Relaxed structures from a DFT study of these cases:
- a C vacancy with 3 N in place of 3 Si beside it near the interface of SiO2 on the polar faces of 4H-SiC
- a C vacancy near the interface of SiO2 on the polar faces of 4H-SiC

They can include metastable forms and reference structures, such as a clean host or a free molecule. Learned potentials proposed many of the starting structures, and made any amorphous part.

A periodic cell (C90H8N3O63Si117, charge +2, net moment 1 μB), relaxed in r2SCAN:
281
Lattice="11.0972 0 0 -0.4268 11.089 0 -0.8096 0.6209 25.9901" pbc="T T T"
C 4.041 4.643 0.518
C 3.15 7.636 0.642
C 4.916 1.638 0.658
C 0.953 5.313 0.744
C 6.137 6.873 0.72
C 8.255 9.039 0.717
C 10.83 0.123 0.777
C 7.941 1.053 0.751
C 1.864 2.392 0.775
C 9.991 3.062 0.802
C 7.011 3.9 0.8
C 9.165 6.08 0.83
C 0.162 8.3 0.825
C 5.285 9.823 0.801
C 2.297 10.571 0.774
Si 3.608 2.905 1.233
Si 2.736 5.864 1.177
Si 5.715 5.141 1.304
Si 4.856 8.092 1.345
Si 7.014 10.331 1.277
Si 1.436 0.67 1.387
Si 6.574 2.183 1.357
Si 0.583 3.59 1.391
Si 8.717 4.33 1.399
Si 7.832 7.332 1.363
Si 1.876 8.829 1.352
Si 9.961 9.511 1.387
Si 4.013 11.051 1.367
Si 9.614 1.375 1.504
Si -0.245 6.596 1.45
C 3.597 2.906 3.179
C 5.706 5.123 3.218
C 2.732 5.854 3.151
C 4.856 8.08 3.244
C 7.01 10.32 3.212
C 1.443 0.677 3.279
C 6.571 2.159 3.257
C 0.595 3.619 3.283
C 8.712 4.368 3.284
C -0.243 6.58 3.313
C 7.852 7.329 3.259
C 1.881 8.814 3.255
C 9.975 9.532 3.281
C 4.011 11.042 3.261
C 9.578 1.397 3.35
Si 5.287 3.4 3.843
Si 2.317 4.137 3.824
Si 4.429 6.35 3.847
Si 6.147 0.434 3.865
Si 3.158 1.185 3.855
Si 0.185 1.905 3.933
Si 8.277 2.643 3.895
Si 10.421 4.853 3.908
Si 7.414 5.604 3.873
Si 1.475 7.079 3.867
Si 9.558 7.813 3.902
Si 6.569 8.582 3.854
Si 3.582 9.312 3.874
Si 0.594 10.036 3.894
Si 8.7 10.76 3.913
C 6.137 0.423 5.781
C 3.155 1.18 5.779
C 0.172 1.907 5.822
C 8.273 2.643 5.792
C 5.289 3.392 5.763
C 2.316 4.138 5.754
C 10.415 4.854 5.799
C 7.414 5.603 5.782
C 4.438 6.352 5.777
C 1.471 7.078 5.776
C 9.559 7.816 5.794
C 6.566 8.581 5.771
C 3.58 9.305 5.791
C 0.595 10.041 5.803
C 8.691 10.766 5.81
Si 6.566 2.149 6.349
Si 1.449 0.682 6.424
Si 9.549 1.404 6.408
Si 3.583 2.907 6.352
Si 0.614 3.637 6.402
Si 8.7 4.371 6.401
Si 5.71 5.114 6.403
Si 2.743 5.853 6.409
Si -0.244 6.585 6.388
Si 7.841 7.338 6.385
Si 4.869 8.081 6.405
Si 1.874 8.802 6.408
Si 9.981 9.54 6.415
Si 6.986 10.29 6.429
Si 3.999 11.024 6.372
C 1.45 0.698 8.335
C 9.536 1.41 8.291
C 6.552 2.125 8.28
C 3.591 2.893 8.299
C 0.635 3.639 8.29
C 8.698 4.356 8.295
C 5.705 5.093 8.326
C 2.744 5.84 8.32
C -0.244 6.588 8.269
C 7.832 7.345 8.269
C 4.868 8.09 8.326
C 1.877 8.8 8.307
C 9.977 9.551 8.307
C 6.972 10.309 8.358
C 3.972 11.017 8.362
Si 4.85 1.656 8.654
Si 10.029 3.119 8.878
Si 6.977 3.823 8.914
Si 1.026 5.363 8.936
Si 9.131 6.123 8.853
Si 6.142 6.83 8.92
Si 3.167 7.571 8.94
Si 0.158 8.305 8.92
Si 8.264 9.062 8.927
Si -0.704 11.286 8.924
Si 7.842 0.953 8.979
Si 1.908 2.43 8.97
Si 3.996 4.591 8.981
Si 5.267 9.816 8.989
Si 2.247 10.517 8.959
C 10.077 3.114 10.734
C 9.123 6.132 10.701
N 2.1 10.463 10.718
C 7.005 3.641 10.801
C 1.023 5.369 10.842
C 6.128 6.758 10.807
C 3.175 7.589 10.839
C 0.154 8.3 10.81
C 8.242 9.093 10.822
C -0.682 11.323 10.806
C 7.805 1.105 10.936
C 2.043 2.513 10.912
C 3.907 4.458 10.926
C 5.205 9.84 10.982
Si 8.743 4.348 11.136
Si 1.505 0.691 11.368
Si 5.732 4.96 11.411
Si -0.29 6.571 11.428
Si 7.845 7.298 11.426
Si 1.86 8.825 11.4
Si 10.001 9.575 11.418
Si 9.6 1.475 11.498
N 6.854 2.213 11.504
N 3.402 3.075 11.535
Si 0.615 3.651 11.486
Si 2.724 5.849 11.488
Si 4.881 7.993 11.53
Si 7.031 10.373 11.508
C 4.428 10.709 11.797
C 8.764 4.369 12.852
C 6.694 2.205 13.078
C 3.54 2.958 13.132
C 1.498 0.66 13.192
C 5.826 5.082 13.248
C 4.1 10.926 13.159
C -0.283 6.551 13.326
C 7.899 7.28 13.313
C 1.898 8.822 13.264
C 10.03 9.574 13.28
C 0.564 3.645 13.412
C 2.778 5.882 13.377
C 4.941 8.027 13.442
C 7.06 10.29 13.36
C 9.622 1.472 13.459
Si 3.197 1.163 13.729
Si 5.333 3.386 13.734
Si 6.265 0.498 13.847
Si 7.639 5.441 13.822
Si 8.385 2.901 13.884
Si 10.203 4.812 13.893
Si 4.559 6.264 13.938
Si 1.42 7.098 13.912
Si 9.602 7.83 13.872
Si 0.642 10.054 13.87
Si 0.279 1.89 13.986
Si 2.239 4.209 14.01
Si 6.683 8.53 14.01
Si 3.572 9.156 14.037
Si 8.773 10.802 13.964
C 8.703 4.415 15.177
O 6.039 0.643 15.434
O 3.091 1.021 15.376
O 5.385 3.465 15.387
H 1.266 7.224 15.356
O 4.831 6.062 15.54
O 9.558 7.972 15.494
O 0.754 10.24 15.498
O 0.576 1.682 15.622
O 2.007 4.444 15.63
O 7.021 8.598 15.628
O 3.338 8.928 15.641
O 8.767 10.554 15.585
Si 1.693 0.565 16.148
Si 8.527 9.045 16.163
H 8.665 4.443 16.262
Si 5.188 4.729 16.416
O 2.518 6.686 17.047
Si 6.214 0.81 17.053
H 10.472 1.752 17.114
Si 2.435 5.071 17.081
Si 3.092 8.204 17.112
O 7.473 1.797 17.262
O 3.896 4.426 17.334
O 6.33 5.043 17.505
O 4.89 1.507 17.687
O 8.849 9.009 17.711
O 6.037 10.416 17.675
O 1.414 11.496 17.741
O 4.556 8.178 17.766
O 10.029 1.47 17.922
O 2.055 9.035 18.028
O 1.535 4.559 18.316
Si 8.635 2.139 18.352
O 8.798 3.76 18.467
Si 5.628 9.091 18.546
O 9.006 6.489 18.641
Si 8.455 7.995 18.911
O 6.839 8.09 18.919
Si 1.527 10.308 18.894
Si 4.556 2.212 19.127
Si 5.918 4.993 19.125
O 2.99 2.577 19.288
O 5.476 3.478 19.43
Si 8.745 5.077 19.421
H 4.883 5.963 19.47
O 0.095 10.084 19.603
O 8.161 1.45 19.739
Si 1.888 3.689 19.662
O 4.984 9.592 19.922
O 7.247 5.24 20.009
O 2.577 10.6 20.106
O 4.998 1.145 20.241
O 0.519 2.996 20.182
O 9.101 8.585 20.252
O 9.801 4.875 20.618
Si 4.119 10.743 20.629
Si -0.968 9.718 20.78
O 2.429 4.648 20.879
Si 8.664 1.167 21.25
Si -0.526 3.605 21.28
O 9.261 10.993 21.273
O 9.507 2.481 21.709
O 1.052 6.701 21.759
O -0.19 9.048 22.037
O 7.35 0.926 22.191
Si 1.641 5.246 22.176
O 4.543 10.648 22.189
O 0.394 4.221 22.486
Si 0.198 7.658 22.747
Si 5.621 11.519 23.051
O 9.964 6.83 23.215
O 2.518 5.497 23.518
O 5.192 1.553 23.813
O 1.136 7.936 24.049
O 8.819 4.488 24.121
O 9.737 2.048 24.33
O 4.132 3.709 24.251
O 5.066 6.004 24.332
O 3.925 8.201 24.288
O 6.666 8.253 24.303
O 6.153 10.666 24.308
O -0.017 11.257 24.348
O 2.601 1.608 24.387
O 2.38 10.138 24.356
O 8.7 10.382 24.352
Si 9.584 5.907 24.48
Si 3.669 5.181 24.612
Si 4.071 2.205 24.748
Si 5.305 7.526 24.834
Si 2.428 8.579 24.773
Si 7.302 9.681 24.844
Si 1.482 11.338 24.913
Si 9.613 11.642 24.894
Si 8.775 3.143 25.054
O 7.417 2.163 25.345
O -0.105 5.679 25.305
O 8.548 6.793 25.375
H 0.97 3.023 25.67
H 6.23 4.509 25.694
H -0.667 8.871 25.719
H 4.444 10.452 25.697

A periodic cell (C90H8N3O63Si117, net moment 1 μB), relaxed in r2SCAN:
281
Lattice="11.0972 0 0 -0.4268 11.089 0 -0.8096 0.6209 25.9901" pbc="T T T"
C 4.042 4.636 0.523
C 3.15 7.629 0.645
C 4.918 1.631 0.66
C 0.954 5.307 0.749
C 6.137 6.865 0.723
C 8.254 9.034 0.719
C 10.831 0.117 0.78
C 7.941 1.048 0.755
C 1.866 2.385 0.779
C 9.993 3.057 0.803
C 7.012 3.894 0.802
C 9.165 6.073 0.832
C 0.162 8.293 0.825
C 5.285 9.817 0.802
C 2.297 10.565 0.777
Si 3.608 2.897 1.249
Si 2.737 5.856 1.191
Si 5.717 5.133 1.318
Si 7.013 10.326 1.292
Si 1.438 0.665 1.4
Si 6.576 2.177 1.371
Si 0.585 3.583 1.403
Si 8.717 4.323 1.409
Si 7.832 7.326 1.373
Si 4.857 8.086 1.356
Si 1.875 8.822 1.363
Si 9.961 9.505 1.397
Si 4.015 11.044 1.381
Si 9.613 1.37 1.513
Si -0.245 6.589 1.458
C 3.599 2.898 3.182
C 5.706 5.114 3.221
C 2.733 5.846 3.151
C 4.856 8.072 3.244
C 7.01 10.315 3.215
C 1.445 0.671 3.281
C 6.571 2.151 3.259
C 0.596 3.612 3.283
C 8.712 4.361 3.285
C -0.244 6.573 3.313
C 7.851 7.322 3.26
C 1.882 8.807 3.255
C 9.975 9.526 3.282
C 4.012 11.035 3.262
C 9.579 1.391 3.35
Si 2.318 4.128 3.841
Si 6.144 0.429 3.887
Si 3.162 1.177 3.878
Si 0.186 1.898 3.944
Si 8.275 2.636 3.911
Si 5.287 3.389 3.865
Si 10.421 4.845 3.918
Si 7.413 5.596 3.885
Si 4.43 6.342 3.859
Si 1.476 7.072 3.876
Si 9.558 7.808 3.912
Si 6.568 8.576 3.866
Si 3.583 9.306 3.89
Si 0.595 10.03 3.905
Si 8.699 10.755 3.925
C 6.135 0.415 5.785
C 3.159 1.17 5.783
C 0.173 1.9 5.822
C 8.269 2.634 5.791
C 5.289 3.381 5.766
C 2.32 4.127 5.752
C 10.415 4.848 5.8
C 7.413 5.596 5.784
C 4.439 6.343 5.776
C 1.471 7.07 5.775
C 9.559 7.811 5.794
C 6.566 8.574 5.771
C 3.582 9.299 5.784
C 0.596 10.036 5.803
C 8.691 10.761 5.81
Si 1.458 0.68 6.435
Si 9.546 1.402 6.417
Si 6.556 2.136 6.397
Si 3.591 2.89 6.4
Si 0.62 3.63 6.41
Si 8.697 4.359 6.41
Si 5.707 5.098 6.416
Si 2.743 5.839 6.416
Si -0.243 6.579 6.395
Si 7.838 7.332 6.393
Si 4.864 8.076 6.414
Si 1.881 8.797 6.414
Si 9.982 9.537 6.423
Si 6.982 10.289 6.442
Si 4.002 11.019 6.428
C 1.455 0.694 8.334
C 9.537 1.405 8.292
C 6.544 2.115 8.27
C 3.596 2.879 8.288
C 0.634 3.634 8.291
C 8.695 4.351 8.295
C 5.703 5.081 8.327
C 2.745 5.832 8.319
C -0.246 6.583 8.268
C 7.83 7.341 8.269
C 4.87 8.078 8.321
C 1.876 8.791 8.302
C 9.978 9.548 8.305
C 3.975 11.001 8.335
C 6.971 10.305 8.353
Si 10.028 3.115 8.879
Si 6.968 3.794 8.917
Si 1.027 5.358 8.936
Si 9.128 6.118 8.853
Si 6.136 6.818 8.922
Si 3.169 7.565 8.939
Si 0.16 8.303 8.92
Si 8.259 9.065 8.93
Si -0.697 11.287 8.926
Si 7.824 0.962 8.979
Si 4.848 1.629 8.951
Si 1.931 2.432 8.971
Si 3.99 4.559 8.982
Si 5.256 9.816 9.007
Si 2.269 10.514 8.956
C 10.07 3.118 10.733
C 9.123 6.137 10.699
N 2.07 10.455 10.702
C 7.009 3.648 10.808
C 1.021 5.367 10.84
C 6.124 6.751 10.805
C 3.167 7.589 10.834
C 0.15 8.298 10.806
C 8.243 9.099 10.82
C -0.681 11.328 10.805
C 7.801 1.111 10.935
C 2.041 2.516 10.918
C 3.902 4.463 10.933
C 5.218 9.819 10.975
Si 8.739 4.355 11.133
Si 1.514 0.689 11.362
Si 5.732 4.961 11.405
Si -0.291 6.574 11.42
Si 7.838 7.307 11.416
Si 1.86 8.832 11.39
Si 9.995 9.577 11.408
Si 9.589 1.473 11.486
N 6.898 2.247 11.52
Si 0.613 3.648 11.481
Si 2.725 5.855 11.482
Si 4.88 8.021 11.511
Si 6.986 10.379 11.485
N 3.354 3.125 11.57
C 4.517 10.873 11.745
C 8.765 4.376 12.851
C 6.697 2.216 13.07
C 3.531 2.967 13.139
C 1.504 0.665 13.192
C 5.823 5.089 13.249
C 4.103 10.924 13.183
C -0.283 6.556 13.321
C 7.896 7.288 13.307
C 1.893 8.822 13.252
C 10.027 9.58 13.275
C 7.055 10.298 13.349
C 0.562 3.649 13.412
C 2.775 5.886 13.374
C 4.934 8.033 13.436
C 9.62 1.477 13.452
Si 3.224 1.149 13.719
Si 5.331 3.386 13.719
Si 6.224 0.499 13.812
Si 7.637 5.451 13.813
Si 8.378 2.905 13.877
Si 10.203 4.819 13.886
Si 4.555 6.279 13.924
Si 1.423 7.108 13.896
Si 9.599 7.836 13.857
Si 0.644 10.057 13.855
Si 8.758 10.809 13.944
Si 0.277 1.89 13.971
Si 2.242 4.209 14.004
Si 6.672 8.547 13.989
Si 3.577 9.203 14.004
C 8.71 4.43 15.174
H 1.268 7.229 15.343
O 6.078 0.658 15.428
O 3.087 1.041 15.38
O 5.383 3.466 15.384
O 4.815 6.066 15.538
O 9.555 7.976 15.486
O 0.757 10.24 15.492
O 0.56 1.68 15.619
O 1.999 4.454 15.634
O 7.015 8.605 15.62
O 3.334 8.932 15.626
O 8.767 10.563 15.575
Si 1.693 0.571 16.126
Si 8.522 9.053 16.137
H 8.676 4.465 16.258
Si 5.183 4.732 16.396
Si 6.22 0.823 17.029
H 10.447 1.704 17.067
Si 2.439 5.081 17.07
O 2.52 6.695 17.062
Si 3.093 8.216 17.081
O 7.468 1.819 17.28
O 3.899 4.433 17.337
O 6.326 5.046 17.495
O 4.894 1.515 17.68
O 8.844 9.015 17.694
O 6.042 10.437 17.683
O 1.407 11.502 17.73
O 4.552 8.195 17.76
O 10.036 1.484 17.914
O 2.061 9.038 18.024
Si 8.643 2.147 18.347
O 1.544 4.574 18.32
O 8.809 3.767 18.482
Si 5.627 9.105 18.53
O 9.006 6.499 18.648
Si 8.451 8.01 18.892
O 6.836 8.101 18.915
Si 1.532 10.316 18.873
Si 4.558 2.219 19.112
Si 5.91 5.001 19.106
O 2.991 2.58 19.291
O 5.469 3.49 19.433
Si 8.74 5.087 19.423
H 4.882 5.973 19.459
O 0.106 10.09 19.604
O 8.181 1.456 19.742
Si 1.892 3.699 19.655
O 4.989 9.598 19.918
O 7.237 5.248 20
O 2.581 10.612 20.093
O 5.003 1.156 20.233
O 0.518 3.014 20.178
O 9.097 8.601 20.236
O 9.788 4.885 20.632
Si 4.123 10.753 20.614
Si -0.963 9.721 20.772
O 2.434 4.647 20.885
Si 8.674 1.17 21.252
Si -0.527 3.616 21.279
O 9.272 10.997 21.279
O 9.515 2.484 21.715
O 1.054 6.699 21.761
O -0.195 9.038 22.03
O 7.355 0.931 22.188
Si 1.647 5.245 22.18
O 4.544 10.66 22.178
O 0.396 4.223 22.487
Si 0.197 7.654 22.75
Si 5.623 11.522 23.048
O 9.964 6.823 23.217
O 2.52 5.495 23.522
O 5.194 1.555 23.812
O 1.137 7.935 24.046
O 8.827 4.479 24.12
O 4.123 3.703 24.25
O 9.739 2.04 24.332
O 5.063 5.999 24.332
O 3.923 8.194 24.29
O 6.661 8.251 24.305
O 6.155 10.661 24.296
O 2.607 1.597 24.387
O 2.377 10.131 24.357
O 8.698 10.379 24.354
O -0.016 11.252 24.35
Si 9.585 5.9 24.486
Si 3.668 5.174 24.626
Si 4.072 2.2 24.759
Si 5.303 7.52 24.845
Si 2.427 8.573 24.783
Si 7.3 9.679 24.852
Si 1.483 11.332 24.924
Si 9.615 11.636 24.905
Si 8.778 3.136 25.063
O 7.42 2.156 25.344
O -0.102 5.682 25.305
O 8.542 6.782 25.373
H 0.973 3.016 25.673
H 6.231 4.501 25.698
H -0.669 8.866 25.72
H 4.446 10.447 25.699

A periodic cell (C90H8N3O63Si117, charge +1), relaxed in r2SCAN:
281
Lattice="11.0972 0 0 -0.4268 11.089 0 -0.8096 0.6209 25.9901" pbc="T T T"
C 4.041 4.657 0.508
C 4.918 1.653 0.649
C 3.151 7.655 0.63
C 7.938 1.065 0.749
C 0.95 5.327 0.732
C 6.136 6.889 0.709
C 8.255 9.055 0.713
C 10.827 0.14 0.77
C 1.863 2.407 0.761
C 9.987 3.075 0.791
C 7.01 3.915 0.787
C 9.163 6.093 0.823
C 0.163 8.318 0.814
C 5.286 9.84 0.793
C 2.298 10.589 0.761
Si 3.607 2.92 1.228
Si 2.735 5.882 1.165
Si 5.716 5.157 1.297
Si 4.856 8.111 1.341
Si 1.878 8.848 1.346
Si 7.013 10.347 1.282
Si 1.436 0.687 1.38
Si 6.576 2.199 1.355
Si 0.579 3.603 1.381
Si 8.714 4.342 1.396
Si -0.246 6.612 1.439
Si 7.832 7.348 1.36
Si 9.961 9.529 1.386
Si 4.016 11.067 1.364
Si 9.61 1.391 1.505
C 2.732 5.879 3.125
C 6.574 2.177 3.247
C 3.599 2.926 3.16
C 5.709 5.143 3.202
C 4.858 8.103 3.235
C 1.888 8.838 3.242
C 7.012 10.339 3.212
C 4.017 11.062 3.249
C 1.444 0.694 3.264
C 9.576 1.414 3.349
C 0.589 3.633 3.262
C 8.71 4.381 3.275
C -0.242 6.601 3.296
C 7.853 7.348 3.251
C 9.977 9.551 3.275
Si 3.162 1.202 3.846
Si 5.293 3.418 3.836
Si 2.312 4.161 3.797
Si 4.432 6.371 3.832
Si 6.149 0.458 3.873
Si 0.188 1.919 3.928
Si 8.273 2.659 3.908
Si 10.419 4.873 3.893
Si 7.418 5.622 3.865
Si 1.476 7.105 3.852
Si 9.561 7.832 3.898
Si 6.571 8.602 3.855
Si 3.588 9.339 3.88
Si 0.598 10.053 3.887
Si 8.701 10.778 3.918
C 3.16 1.201 5.748
C 5.295 3.417 5.736
C 2.307 4.172 5.694
C 6.147 0.452 5.781
C 0.179 1.917 5.815
C 8.266 2.657 5.805
C 10.414 4.88 5.776
C 7.427 5.625 5.765
C 4.443 6.377 5.752
C 1.474 7.114 5.754
C 9.565 7.836 5.787
C 6.572 8.601 5.769
C 3.592 9.346 5.794
C 0.602 10.054 5.791
C 8.696 10.781 5.813
Si 3.576 2.941 6.308
Si 1.47 0.687 6.411
Si 9.552 1.42 6.416
Si 6.542 2.172 6.403
Si 0.616 3.663 6.362
Si 8.706 4.388 6.398
Si 5.723 5.135 6.376
Si 2.739 5.878 6.364
Si -0.234 6.607 6.377
Si 7.848 7.357 6.381
Si 4.869 8.105 6.398
Si 1.893 8.832 6.409
Si 9.991 9.557 6.416
Si 6.985 10.315 6.437
Si 4.015 11.083 6.409
C 3.545 2.967 8.151
C 0.62 3.664 8.233
C 1.485 0.679 8.322
C 9.546 1.414 8.299
C 6.506 2.159 8.32
C 8.716 4.375 8.293
C 5.731 5.125 8.28
C 2.738 5.88 8.258
C -0.222 6.609 8.262
C 7.849 7.362 8.265
C 4.874 8.113 8.314
C 1.909 8.829 8.324
C 9.996 9.561 8.309
C 4.015 11.115 8.348
C 6.975 10.328 8.368
Si 9.154 6.139 8.846
Si 1.897 2.448 8.856
Si 10.049 3.125 8.867
Si 6.993 3.84 8.906
Si 4.001 4.633 8.854
Si 1.047 5.365 8.904
Si 6.153 6.849 8.908
Si 3.182 7.569 8.928
Si 0.193 8.326 8.916
Si 8.274 9.081 8.924
Si -0.664 11.292 8.925
Si 7.823 0.987 8.987
Si 4.736 1.825 8.952
Si 5.247 9.853 8.982
Si 2.372 10.541 8.966
C 2.189 2.47 10.744
C 10.171 3.088 10.729
C 3.994 4.332 10.745
C 9.174 6.134 10.698
C 7.076 3.648 10.8
C 1.071 5.338 10.819
C 6.154 6.76 10.808
C 3.216 7.474 10.848
C 0.221 8.315 10.815
C 8.254 9.102 10.816
C -0.562 11.297 10.812
C 7.841 1.105 10.947
N 3.696 2.801 10.925
C 2.596 10.513 10.942
C 5.145 9.898 10.963
Si 8.818 4.332 11.127
Si 1.648 0.718 11.415
Si 5.753 4.904 11.397
Si -0.23 6.551 11.414
Si 7.874 7.293 11.412
Si 10.031 9.572 11.406
Si 9.673 1.45 11.496
N 6.909 2.231 11.509
Si 0.751 3.604 11.467
Si 2.792 5.691 11.469
Si 4.886 7.993 11.506
Si 1.95 8.726 11.457
Si 6.975 10.365 11.481
C 3.966 10.615 11.625
C 8.813 4.33 12.842
N 4.105 11.125 12.933
C 6.717 2.193 13.087
C 1.548 0.637 13.245
C 5.842 5.026 13.251
C -0.261 6.505 13.312
C 7.913 7.251 13.301
C 1.89 8.735 13.33
C 10.025 9.54 13.262
C 7.029 10.259 13.344
C 0.638 3.586 13.409
C 2.816 5.776 13.38
C 9.665 1.435 13.472
C 4.943 8.003 13.456
Si 6.215 0.478 13.727
Si 7.672 5.398 13.806
Si 3.224 1.138 13.89
C 3.635 2.866 13.882
Si 8.421 2.864 13.876
Si 5.371 3.347 13.932
Si 10.26 4.75 13.879
Si 4.578 6.179 13.938
Si 1.431 6.955 13.938
Si 9.617 7.79 13.854
Si 0.62 10.014 13.882
Si 8.759 10.775 13.949
Si 0.332 1.848 14.013
Si 6.698 8.502 14.006
Si 2.317 4.086 14.132
Si 3.481 8.83 14.184
C 8.765 4.385 15.16
O 5.918 0.579 15.326
O 3.135 0.494 15.426
H 1.309 7.077 15.386
O 5.829 3.589 15.541
O 9.574 7.929 15.479
O 0.599 10.112 15.525
O 0.686 1.617 15.65
O 4.807 6.052 15.555
O 7.033 8.546 15.626
O 8.749 10.509 15.571
O 1.823 4.514 15.68
O 3.302 8.715 15.761
Si 8.543 8.997 16.147
H 8.722 4.415 16.245
Si 1.247 11.468 16.176
Si 5.245 4.772 16.483
Si 6.147 0.733 16.954
H 10.503 1.789 17.132
Si 2.403 4.965 17.116
O 7.457 1.648 17.197
O 3.885 4.316 17.244
O 2.481 6.577 17.219
Si 3.064 8.065 17.269
O 4.867 1.469 17.634
O 5.925 10.332 17.594
O 6.234 5.258 17.657
O 8.862 8.953 17.701
O 1.379 11.391 17.776
O 10.015 1.478 17.904
O 4.536 8.06 17.887
O 2.039 8.948 18.136
Si 8.578 2.071 18.302
O 8.658 3.7 18.434
O 1.54 4.426 18.365
O 8.962 6.42 18.629
Si 5.616 9.047 18.558
Si 8.459 7.942 18.9
O 6.85 8.082 18.934
Si 1.52 10.253 18.955
Si 4.586 2.164 19.086
O 3.027 2.501 19.33
Si 5.888 4.996 19.252
O 5.507 3.436 19.37
Si 8.706 5.006 19.407
O 8.138 1.376 19.701
Si 1.906 3.588 19.711
H 4.824 5.866 19.749
O 0.088 10.055 19.657
O 5.01 9.57 19.944
O 7.251 5.195 20.101
O 2.588 10.576 20.142
O 5.055 1.097 20.19
O 0.556 2.869 20.242
O 9.123 8.507 20.245
O 9.834 4.777 20.531
Si 4.138 10.725 20.632
Si -0.993 9.666 20.802
O 2.423 4.578 20.916
Si 8.633 1.119 21.221
Si -0.526 3.531 21.268
O 9.205 10.927 21.268
O 9.481 2.427 21.682
O 1.042 6.664 21.759
O -0.207 9.021 22.063
O 7.324 0.914 22.171
Si 1.617 5.204 22.188
O 4.529 10.652 22.197
O 0.356 4.19 22.483
Si 0.199 7.628 22.755
Si 5.61 11.521 23.054
O 9.956 6.809 23.205
O 2.488 5.464 23.529
O 5.188 1.565 23.803
O 1.148 7.916 24.043
O 8.798 4.49 24.111
O 4.149 3.722 24.246
O 9.728 2.061 24.318
O 5.046 6.027 24.312
O 3.926 8.231 24.277
O 6.664 8.269 24.293
O 2.355 10.146 24.333
O 8.696 10.397 24.344
O 6.15 10.678 24.31
O -0.022 11.283 24.338
O 2.605 1.621 24.374
Si 9.567 5.902 24.478
Si 3.663 5.186 24.613
Si 4.073 2.219 24.747
Si 5.3 7.544 24.828
Si 2.426 8.592 24.767
Si 7.302 9.694 24.846
Si 1.478 11.356 24.905
Si 9.608 11.658 24.892
Si 8.764 3.149 25.051
O 7.411 2.166 25.338
O -0.117 5.684 25.294
O 8.535 6.797 25.365
H 0.97 3.037 25.656
H 6.23 4.521 25.682
H -0.668 8.895 25.708
H 4.449 10.47 25.689
